Relaxed crystal structures

Be2GaPTe2 (P3m1), relaxed in r2SCAN:
{"group": "P3m1", "cell": {"a": 3.949, "c": 9.681}, "sites": [["Ga", "1a", 0, 0, 0], ["Te", "1a", 0, 0, 0.2789], ["Be", "1b", "1/3", "2/3", 0.3653], ["Te", "1b", "1/3", "2/3", 0.616], ["Be", "1c", "2/3", "1/3", 0.7057], ["P", "1c", "2/3", "1/3", 0.928]]}

Be2GaPTe2 (Imm2), no spin, relaxed in r2SCAN:
{"group": "Imm2", "cell": {"a": 3.947, "b": 11.842, "c": 5.597}, "sites": [["Ga", "2a", 0, 0, 0.02], ["P", "2b", 0, 0.5, 0.7508], ["Be", "4d", 0, 0.3473, 0.9553], ["Te", "4d", 0, 0.1719, 0.7124]]}

Be4GaNTe4 (I-4), relaxed in r2SCAN:
{"group": "I-4", "cell": {"a": 8.566, "c": 5.417}, "sites": [["Ga", "2a", 0, 0, 0], ["N", "2c", 0, 0.5, 0.25], ["Be", "8g", 0.1419, 0.4249, 0.0763], ["Te", "8g", 0.2226, 0.8873, 0.266]]}

Be2GaPTe2 (P63mc), relaxed in r2SCAN:
{"group": "P6_3mc", "cell": {"a": 3.933, "c": 19.545}, "sites": [["Ga", "2b", "1/3", "2/3", 0], ["Te", "2b", "1/3", "2/3", 0.1382], ["Be", "2b", "2/3", "1/3", 0.1817], ["Te", "2b", "2/3", "1/3", 0.3062], ["Be", "2b", "1/3", "2/3", 0.3523], ["P", "2b", "1/3", "2/3", 0.4634]]}

Be2GaPTe2 (P3m1), relaxed in r2SCAN:
{"group": "P3m1", "cell": {"a": 3.947, "c": 19.367}, "sites": [["Ga", "1a", 0, 0, 0], ["Te", "1a", 0, 0, 0.1397], ["Be", "1b", "1/3", "2/3", 0.183], ["Te", "1b", "1/3", "2/3", 0.3084], ["Be", "1c", "2/3", "1/3", 0.3524], ["Te", "1c", "2/3", "1/3", 0.4775], ["Be", "1a", 0, 0, 0.5215], ["Te", "1a", 0, 0, 0.6466], ["Be", "1b", "1/3", "2/3", 0.6915], ["P", "1b", "1/3", "2/3", 0.8025], ["Ga", "1c", "2/3", "1/3", 0.8393], ["P", "1c", "2/3", "1/3", 0.9644]]}
